Relaxed structures from a DFT study of interstitial C at the 1/2⟨110⟩ 60° dislocation in Cu (Fm-3m)

They can include metastable forms and reference structures, such as a clean host or a free molecule. Learned potentials proposed many of the starting structures, and made any amorphous part.

The defect in the dipole's cell (CCu630), relaxed in PBEsol with the first 417 atoms held:
631
Lattice="38.3183 0 -0.6299 1.134 24.7042 0.6525 0 0 7.559" pbc="T T T"
Cu 18.339 0.992 -0.262
Cu 37.302 9.267 -0.253
Cu 22.832 0.849 -0.23
Cu 19.851 2.97 -0.183
Cu 24.316 2.868 -0.147
Cu 25.798 4.902 -0.086
Cu 21.376 4.965 -0.121
Cu 16.905 5.121 -0.135
Cu 22.924 6.986 -0.073
Cu 27.272 6.958 -0.053
Cu 31.613 7.018 -0.056
Cu 18.603 7.118 -0.092
Cu 35.933 7.139 -0.117
Cu 37.722 3.107 0.033
Cu 30.205 4.933 -0.049
Cu 34.618 5.036 -0.019
Cu 24.434 9.028 -0.037
Cu 28.729 9.04 -0.048
Cu 20.152 9.137 -0.045
Cu 21.645 11.161 -0.004
Cu 23.115 13.19 0.03
Cu 20.353 15.375 0.083
Cu 21.868 17.389 0.132
Cu 1.882 7.311 0.271
Cu 22.476 23.546 0.329
Cu 2.519 1.179 0.718
Cu 0.779 5.183 0.729
Cu 3.948 3.23 0.837
Cu 7.054 1.239 0.867
Cu 20.588 0.906 1.011
Cu 16.083 1.089 0.986
Cu 11.574 1.232 0.953
Cu 8.514 3.272 1.002
Cu 5.376 5.264 1.049
Cu 22.087 2.905 1.091
Cu 17.604 3.058 1.067
Cu 13.071 3.241 1.051
Cu 19.151 5.034 1.129
Cu 14.624 5.216 1.125
Cu 9.965 5.306 1.124
Cu 38.073 7.225 1.056
Cu 23.59 4.921 1.154
Cu 28.002 4.907 1.194
Cu 32.408 4.977 1.225
Cu 20.756 7.04 1.176
Cu 25.098 6.959 1.198
Cu 29.444 6.98 1.209
Cu 33.777 7.071 1.185
Cu 16.478 7.215 1.163
Cu 8.213 7.37 1.197
Cu 12.332 7.409 1.169
Cu 26.582 9.021 1.222
Cu 22.288 9.067 1.22
Cu 18.027 9.23 1.212
Cu 13.807 9.441 1.219
Cu 9.595 9.493 1.25
Cu 35.471 3.026 1.258
Cu 36.843 5.107 1.274
Cu 5.38 9.435 1.33
Cu 23.778 11.107 1.253
Cu 19.519 11.247 1.256
Cu 6.79 11.538 1.327
Cu 15.279 11.455 1.26
Cu 11.032 11.574 1.276
Cu 20.992 13.262 1.296
Cu 16.753 13.47 1.3
Cu 8.23 13.638 1.325
Cu 12.496 13.624 1.302
Cu 22.46 15.28 1.336
Cu 18.243 15.485 1.344
Cu 9.696 15.72 1.333
Cu 13.987 15.659 1.337
Cu 6.839 17.767 1.347
Cu 3.883 19.775 1.335
Cu 4.005 7.338 1.35
Cu 2.533 11.462 1.442
Cu 3.964 13.57 1.393
Cu 5.401 15.675 1.358
Cu 19.789 17.499 1.393
Cu 15.524 17.684 1.382
Cu 11.186 17.778 1.36
Cu 21.692 19.502 1.432
Cu 17.148 19.687 1.429
Cu 8.288 19.837 1.367
Cu 12.703 19.811 1.406
Cu 5.296 21.849 1.355
Cu 9.753 21.882 1.421
Cu 6.732 23.905 1.412
Cu 1.119 9.351 1.524
Cu 18.7 21.659 1.49
Cu 14.21 21.822 1.469
Cu 15.713 23.815 1.548
Cu 11.227 23.913 1.505
Cu 20.22 23.628 1.573
Cu 0.26 1.11 1.93
Cu 1.669 3.186 1.986
Cu 4.785 1.219 2.052
Cu 9.318 1.248 2.18
Cu 13.827 1.177 2.232
Cu 6.231 3.251 2.2
Cu 3.078 5.236 2.17
Cu 22.832 0.849 2.29
Cu 18.339 0.992 2.257
Cu 19.851 2.97 2.336
Cu 15.343 3.156 2.32
Cu 10.794 3.279 2.294
Cu 37.302 9.267 2.267
Cu 24.316 2.868 2.373
Cu 25.798 4.902 2.434
Cu 21.376 4.965 2.399
Cu 16.905 5.121 2.384
Cu 7.662 5.286 2.365
Cu 12.299 5.29 2.387
Cu 22.924 6.986 2.447
Cu 18.603 7.118 2.427
Cu 35.933 7.139 2.403
Cu 14.389 7.326 2.424
Cu 10.282 7.41 2.438
Cu 30.205 4.933 2.47
Cu 34.618 5.036 2.501
Cu 27.272 6.958 2.466
Cu 31.613 7.018 2.463
Cu 6.117 7.343 2.503
Cu 24.434 9.028 2.483
Cu 28.729 9.04 2.472
Cu 20.152 9.137 2.475
Cu 15.915 9.339 2.473
Cu 7.49 9.461 2.54
Cu 11.7 9.499 2.49
Cu 21.645 11.161 2.515
Cu 17.398 11.351 2.517
Cu 13.156 11.537 2.525
Cu 23.115 13.19 2.549
Cu 37.722 3.107 2.552
Cu 4.665 11.505 2.634
Cu 8.911 11.566 2.556
Cu 18.872 13.364 2.558
Cu 6.098 13.609 2.611
Cu 10.362 13.648 2.569
Cu 14.627 13.561 2.56
Cu 20.353 15.375 2.603
Cu 16.121 15.583 2.602
Cu 7.548 15.706 2.6
Cu 11.843 15.705 2.593
Cu 4.669 17.732 2.61
Cu 13.359 17.744 2.632
Cu 9.011 17.784 2.611
Cu 6.086 19.815 2.609
Cu 10.493 19.836 2.647
Cu 7.524 21.876 2.647
Cu 4.482 23.87 2.623
Cu 3.256 9.406 2.669
Cu 21.868 17.389 2.652
Cu 17.672 17.601 2.65
Cu 19.401 19.596 2.692
Cu 14.919 19.76 2.68
Cu 16.449 21.751 2.742
Cu 11.98 21.866 2.709
Cu 8.982 23.918 2.724
Cu 1.882 7.311 2.79
Cu 20.964 21.561 2.758
Cu 22.476 23.546 2.849
Cu 17.964 23.725 2.821
Cu 13.468 23.881 2.791
Cu 2.519 1.179 3.238
Cu 0.779 5.183 3.249
Cu 7.054 1.239 3.387
Cu 3.948 3.23 3.357
Cu 20.588 0.906 3.531
Cu 16.083 1.089 3.505
Cu 11.574 1.232 3.472
Cu 8.514 3.272 3.521
Cu 22.087 2.905 3.61
Cu 17.604 3.058 3.587
Cu 13.071 3.241 3.571
Cu 19.151 5.034 3.649
Cu 14.624 5.216 3.644
Cu 5.376 5.264 3.569
Cu 9.965 5.306 3.644
Cu 38.073 7.225 3.576
Cu 23.59 4.921 3.674
Cu 28.002 4.907 3.713
Cu 32.408 4.977 3.744
Cu 20.756 7.04 3.696
Cu 25.098 6.959 3.718
Cu 29.444 6.98 3.729
Cu 33.777 7.071 3.705
Cu 16.478 7.215 3.683
Cu 8.213 7.37 3.717
Cu 12.332 7.409 3.689
Cu 26.582 9.021 3.741
Cu 22.288 9.067 3.739
Cu 18.027 9.23 3.732
Cu 13.807 9.441 3.739
Cu 35.471 3.026 3.777
Cu 36.843 5.107 3.793
Cu 5.38 9.435 3.849
Cu 9.595 9.493 3.769
Cu 23.778 11.107 3.772
Cu 19.519 11.247 3.776
Cu 6.79 11.538 3.847
Cu 15.279 11.455 3.779
Cu 11.032 11.574 3.796
Cu 20.992 13.262 3.816
Cu 16.753 13.47 3.819
Cu 8.23 13.638 3.844
Cu 12.496 13.624 3.822
Cu 4.005 7.338 3.87
Cu 3.964 13.57 3.913
Cu 22.46 15.28 3.855
Cu 18.243 15.485 3.864
Cu 5.401 15.675 3.878
Cu 9.696 15.72 3.853
Cu 13.987 15.659 3.857
Cu 19.789 17.499 3.913
Cu 15.524 17.684 3.902
Cu 6.839 17.767 3.866
Cu 11.186 17.778 3.88
Cu 17.148 19.687 3.948
Cu 3.883 19.775 3.854
Cu 8.288 19.837 3.887
Cu 12.703 19.811 3.925
Cu 5.296 21.849 3.875
Cu 9.753 21.882 3.941
Cu 6.732 23.905 3.932
Cu 1.119 9.351 4.043
Cu 2.533 11.462 3.961
Cu 21.692 19.502 3.951
Cu 18.7 21.659 4.01
Cu 14.21 21.822 3.989
Cu 11.227 23.913 4.024
Cu 20.22 23.628 4.093
Cu 15.713 23.815 4.068
Cu 0.26 1.11 4.449
Cu 1.669 3.186 4.505
Cu 4.785 1.219 4.571
Cu 9.318 1.248 4.7
Cu 6.231 3.251 4.719
Cu 3.078 5.236 4.69
Cu 22.832 0.849 4.81
Cu 18.339 0.992 4.777
Cu 13.827 1.177 4.751
Cu 15.343 3.156 4.84
Cu 10.794 3.279 4.814
Cu 37.302 9.267 4.786
Cu 24.316 2.868 4.892
Cu 19.851 2.97 4.856
Cu 21.376 4.965 4.919
Cu 16.905 5.121 4.904
Cu 7.662 5.286 4.885
Cu 12.299 5.29 4.907
Cu 18.603 7.118 4.947
Cu 35.933 7.139 4.922
Cu 14.389 7.326 4.943
Cu 25.798 4.902 4.953
Cu 30.205 4.933 4.99
Cu 34.618 5.036 5.02
Cu 22.924 6.986 4.966
Cu 27.272 6.958 4.986
Cu 31.613 7.018 4.983
Cu 6.117 7.343 5.022
Cu 10.282 7.41 4.958
Cu 24.434 9.028 5.003
Cu 28.729 9.04 4.992
Cu 20.152 9.137 4.994
Cu 15.915 9.339 4.992
Cu 11.7 9.499 5.01
Cu 21.645 11.161 5.035
Cu 17.398 11.351 5.037
Cu 13.156 11.537 5.045
Cu 37.722 3.107 5.072
Cu 7.49 9.461 5.06
Cu 8.911 11.566 5.076
Cu 23.115 13.19 5.069
Cu 18.872 13.364 5.078
Cu 6.098 13.609 5.131
Cu 10.362 13.648 5.089
Cu 14.627 13.561 5.08
Cu 20.353 15.375 5.122
Cu 16.121 15.583 5.122
Cu 7.548 15.706 5.12
Cu 11.843 15.705 5.113
Cu 4.669 17.732 5.129
Cu 9.011 17.784 5.13
Cu 6.086 19.815 5.129
Cu 4.482 23.87 5.142
Cu 3.256 9.406 5.188
Cu 4.665 11.505 5.153
Cu 21.868 17.389 5.172
Cu 17.672 17.601 5.17
Cu 13.359 17.744 5.151
Cu 19.401 19.596 5.211
Cu 10.493 19.836 5.167
Cu 14.919 19.76 5.199
Cu 7.524 21.876 5.167
Cu 11.98 21.866 5.229
Cu 8.982 23.918 5.244
Cu 1.882 7.311 5.31
Cu 20.964 21.561 5.278
Cu 16.449 21.751 5.262
Cu 17.964 23.725 5.341
Cu 13.468 23.881 5.311
Cu 22.476 23.546 5.368
Cu 2.519 1.179 5.758
Cu 0.779 5.183 5.768
Cu 7.054 1.239 5.907
Cu 3.948 3.23 5.877
Cu 16.083 1.089 6.025
Cu 11.574 1.232 5.992
Cu 8.514 3.272 6.041
Cu 20.588 0.906 6.05
Cu 22.087 2.905 6.13
Cu 17.604 3.058 6.107
Cu 13.071 3.241 6.09
Cu 5.376 5.264 6.088
Cu 38.073 7.225 6.096
Cu 23.59 4.921 6.194
Cu 28.002 4.907 6.233
Cu 19.151 5.034 6.168
Cu 14.624 5.216 6.164
Cu 9.965 5.306 6.164
Cu 20.756 7.04 6.215
Cu 25.098 6.959 6.237
Cu 29.444 6.98 6.249
Cu 33.777 7.071 6.224
Cu 16.478 7.215 6.202
Cu 8.213 7.37 6.236
Cu 12.332 7.409 6.209
Cu 35.471 3.026 6.297
Cu 32.408 4.977 6.264
Cu 36.843 5.107 6.313
Cu 26.582 9.021 6.261
Cu 22.288 9.067 6.259
Cu 18.027 9.23 6.251
Cu 13.807 9.441 6.258
Cu 9.595 9.493 6.289
Cu 23.778 11.107 6.292
Cu 19.519 11.247 6.296
Cu 15.279 11.455 6.299
Cu 11.032 11.574 6.316
Cu 20.992 13.262 6.335
Cu 16.753 13.47 6.339
Cu 12.496 13.624 6.342
Cu 4.005 7.338 6.389
Cu 5.38 9.435 6.369
Cu 6.79 11.538 6.367
Cu 3.964 13.57 6.433
Cu 8.23 13.638 6.364
Cu 22.46 15.28 6.375
Cu 18.243 15.485 6.384
Cu 5.401 15.675 6.397
Cu 9.696 15.72 6.373
Cu 13.987 15.659 6.377
Cu 19.789 17.499 6.433
Cu 15.524 17.684 6.422
Cu 6.839 17.767 6.386
Cu 11.186 17.778 6.4
Cu 3.883 19.775 6.374
Cu 8.288 19.837 6.406
Cu 12.703 19.811 6.445
Cu 5.296 21.849 6.395
Cu 2.533 11.462 6.481
Cu 21.692 19.502 6.471
Cu 17.148 19.687 6.468
Cu 18.7 21.659 6.53
Cu 14.21 21.822 6.509
Cu 9.753 21.882 6.461
Cu 6.732 23.905 6.452
Cu 11.227 23.913 6.544
Cu 1.119 9.351 6.563
Cu 20.22 23.628 6.614
Cu 15.713 23.815 6.588
Cu 0.26 1.11 6.969
Cu 1.669 3.186 7.025
Cu 4.785 1.219 7.091
Cu 9.318 1.248 7.22
Cu 6.231 3.251 7.239
Cu 3.078 5.236 7.209
Cu 13.827 1.177 7.271
Cu 10.794 3.279 7.334
Cu 15.343 3.156 7.359
Cu 7.662 5.286 7.405
Cu 12.299 5.29 7.426
Cu 6.117 7.343 7.542
Cu 14.389 7.326 7.463
Cu 10.282 7.41 7.478
Cu 15.915 9.339 7.512
Cu 11.7 9.499 7.53
Cu 7.49 9.461 7.58
Cu 17.398 11.351 7.556
Cu 13.156 11.537 7.565
Cu 8.911 11.566 7.595
Cu 18.872 13.364 7.599
Cu 10.362 13.648 7.61
Cu 14.627 13.561 7.599
Cu 16.121 15.583 7.641
Cu 7.548 15.706 7.64
Cu 11.843 15.705 7.633
Cu 4.669 17.732 7.649
Cu 6.086 19.815 7.648
Cu 3.256 9.406 7.708
Cu 4.665 11.505 7.673
Cu 6.098 13.609 7.651
Cu 17.672 17.601 7.689
Cu 13.359 17.744 7.671
Cu 9.011 17.784 7.651
Cu 19.401 19.596 7.732
Cu 10.493 19.836 7.686
Cu 14.919 19.76 7.72
Cu 7.524 21.876 7.688
Cu 11.98 21.866 7.75
Cu 4.482 23.87 7.662
Cu 20.964 21.561 7.798
Cu 16.449 21.751 7.781
Cu 8.982 23.918 7.763
Cu 13.468 23.881 7.83
Cu 17.964 23.725 7.86
Cu 27.31 0.837 -0.152
Cu 34.452 11.224 -0.189
Cu 28.777 2.862 -0.057
Cu 33.024 9.117 -0.11
Cu 30.174 11.132 -0.072
Cu 31.605 13.217 -0.113
Cu 31.815 0.869 -0.012
Cu 36.323 1.034 0.015
Cu 33.231 2.954 -0.018
Cu 25.911 11.092 -0.019
Cu 27.36 13.184 -0.018
Cu 28.783 15.302 -0.027
Cu 24.568 15.236 0.051
Cu 25.979 17.333 0.078
Cu 28.585 19.467 0.123
Cu 24.005 19.438 0.155
Cu 25.495 21.46 0.24
Cu 30.004 21.525 0.31
Cu 26.967 23.504 0.361
Cu 31.524 23.486 0.645
Cu 37.82 19.657 0.744
Cu 34.706 21.6 0.711
Cu 39.171 21.742 0.702
Cu 36.061 23.667 0.675
Cu 38.01 13.449 0.905
Cu 36.517 17.548 0.871
Cu 33.497 19.513 0.865
Cu 36.584 11.313 0.99
Cu 35.153 15.41 0.988
Cu 25.066 0.834 1.05
Cu 26.543 2.868 1.148
Cu 35.167 9.18 1.09
Cu 32.312 11.168 1.14
Cu 33.747 13.267 1.071
Cu 29.572 0.823 1.218
Cu 31.002 2.894 1.228
Cu 30.876 9.071 1.189
Cu 28.043 11.108 1.22
Cu 29.479 13.209 1.201
Cu 30.889 15.292 1.173
Cu 32.301 17.308 1.153
Cu 34.065 0.948 1.261
Cu 25.238 13.162 1.27
Cu 26.671 15.25 1.278
Cu 28.058 17.373 1.286
Cu 30.956 19.509 1.349
Cu 2.242 23.815 1.331
Cu 23.923 17.321 1.367
Cu 2.506 17.681 1.386
Cu 26.326 19.434 1.397
Cu 1.108 15.572 1.457
Cu 23.228 21.486 1.497
Cu 27.758 21.48 1.516
Cu 24.721 23.505 1.595
Cu 29.221 23.524 1.69
Cu 33.788 23.569 1.928
Cu 38.313 23.745 1.946
Cu 32.409 21.476 1.986
Cu 36.945 21.673 1.966
Cu 38.666 17.621 2.063
Cu 35.646 19.585 2.05
Cu 38.716 11.398 2.159
Cu 35.878 13.362 2.247
Cu 37.288 15.499 2.16
Cu 34.452 11.225 2.33
Cu 33.034 15.305 2.349
Cu 34.414 17.451 2.251
Cu 27.306 0.846 2.363
Cu 33.024 9.115 2.41
Cu 30.174 11.136 2.447
Cu 31.609 13.23 2.408
Cu 31.815 0.868 2.508
Cu 36.318 1.028 2.536
Cu 28.779 2.862 2.464
Cu 33.23 2.952 2.503
Cu 25.912 11.091 2.5
Cu 27.359 13.179 2.501
Cu 28.776 15.287 2.493
Cu 30.148 17.407 2.48
Cu 24.567 15.235 2.571
Cu 25.973 17.331 2.593
Cu 28.642 19.463 2.626
Cu 1.694 19.721 2.614
Cu 3.076 21.803 2.596
Cu 1.827 13.518 2.717
Cu 3.254 15.629 2.659
Cu 24.006 19.438 2.673
Cu 25.491 21.463 2.757
Cu 30.043 21.511 2.816
Cu 26.964 23.51 2.876
Cu 34.674 21.573 3.228
Cu 39.171 21.741 3.223
Cu 31.524 23.493 3.166
Cu 36.048 23.653 3.196
Cu 33.388 19.485 3.332
Cu 37.822 19.657 3.274
Cu 38.01 13.448 3.425
Cu 36.532 17.544 3.401
Cu 36.583 11.315 3.51
Cu 35.165 15.403 3.509
Cu 25.068 0.832 3.571
Cu 35.167 9.181 3.609
Cu 33.75 13.266 3.59
Cu 32.26 17.356 3.619
Cu 29.575 0.824 3.741
Cu 26.543 2.865 3.67
Cu 31.003 2.894 3.747
Cu 30.876 9.072 3.708
Cu 28.043 11.108 3.74
Cu 32.313 11.168 3.657
Cu 29.48 13.209 3.722
Cu 30.89 15.302 3.691
Cu 34.062 0.941 3.782
Cu 25.239 13.163 3.789
Cu 26.67 15.252 3.797
Cu 28.037 17.38 3.802
Cu 23.924 17.321 3.888
Cu 2.505 17.681 3.904
Cu 26.319 19.437 3.908
Cu 30.909 19.489 3.853
Cu 2.24 23.815 3.851
Cu 1.11 15.571 3.976
Cu 23.229 21.485 4.018
Cu 27.752 21.493 4.02
Cu 24.722 23.504 4.115
Cu 29.214 23.543 4.193
Cu 33.778 23.553 4.447
Cu 32.367 21.447 4.488
Cu 36.922 21.659 4.484
Cu 38.305 23.738 4.465
Cu 38.671 17.618 4.587
Cu 35.587 19.571 4.563
Cu 38.716 11.397 4.679
Cu 37.291 15.497 4.683
Cu 34.385 17.447 4.742
Cu 35.878 13.361 4.77
Cu 27.31 0.839 4.887
Cu 33.024 9.115 4.928
Cu 34.452 11.223 4.851
Cu 31.609 13.224 4.923
Cu 33.031 15.298 4.854
Cu 31.815 0.866 5.028
Cu 28.777 2.864 4.983
Cu 33.23 2.951 5.022
Cu 25.911 11.091 5.02
Cu 30.174 11.135 4.967
Cu 27.358 13.179 5.021
Cu 28.77 15.287 5.011
Cu 30.129 17.401 4.968
Cu 36.316 1.027 5.055
Cu 24.567 15.236 5.091
Cu 25.979 17.335 5.119
Cu 28.568 19.471 5.137
Cu 1.696 19.719 5.135
Cu 3.075 21.803 5.115
Cu 1.827 13.517 5.237
Cu 3.254 15.629 5.179
Cu 24.007 19.438 5.192
Cu 25.494 21.462 5.277
Cu 29.986 21.558 5.316
Cu 26.967 23.506 5.399
Cu 34.651 21.557 5.748
Cu 39.166 21.738 5.739
Cu 31.526 23.482 5.686
Cu 36.04 23.647 5.715
Cu 33.312 19.465 5.849
Cu 37.811 19.653 5.784
Cu 38.01 13.448 5.945
Cu 36.516 17.542 5.914
Cu 36.584 11.312 6.03
Cu 35.153 15.406 6.028
Cu 25.068 0.831 6.091
Cu 35.167 9.18 6.129
Cu 33.747 13.264 6.111
Cu 32.255 17.281 6.082
Cu 26.544 2.864 6.189
Cu 30.876 9.071 6.228
Cu 32.313 11.166 6.176
Cu 29.474 13.202 6.242
Cu 30.877 15.273 6.206
Cu 29.575 0.823 6.257
Cu 34.059 0.942 6.3
Cu 31.002 2.894 6.267
Cu 28.041 11.107 6.26
Cu 25.239 13.163 6.309
Cu 26.671 15.252 6.318
Cu 28.06 17.38 6.334
Cu 30.751 19.559 6.305
Cu 23.925 17.322 6.407
Cu 2.508 17.68 6.425
Cu 26.312 19.435 6.436
Cu 2.24 23.814 6.37
Cu 1.11 15.57 6.498
Cu 23.23 21.485 6.537
Cu 27.752 21.484 6.551
Cu 24.722 23.504 6.635
Cu 29.221 23.531 6.728
Cu 32.375 21.46 7.018
Cu 36.936 21.67 7.001
Cu 33.779 23.554 6.968
Cu 38.312 23.743 6.983
Cu 38.667 17.619 7.103
Cu 35.617 19.582 7.065
Cu 38.717 11.398 7.199
Cu 37.287 15.498 7.201
Cu 35.878 13.361 7.289
Cu 34.39 17.44 7.26
Cu 33.023 15.29 7.38
C 32.066 18.726 7.394
Cu 30.18 17.428 7.511
Cu 3.074 21.802 7.634
Cu 3.254 15.629 7.699
Cu 1.692 19.719 7.652
Cu 1.828 13.517 7.757
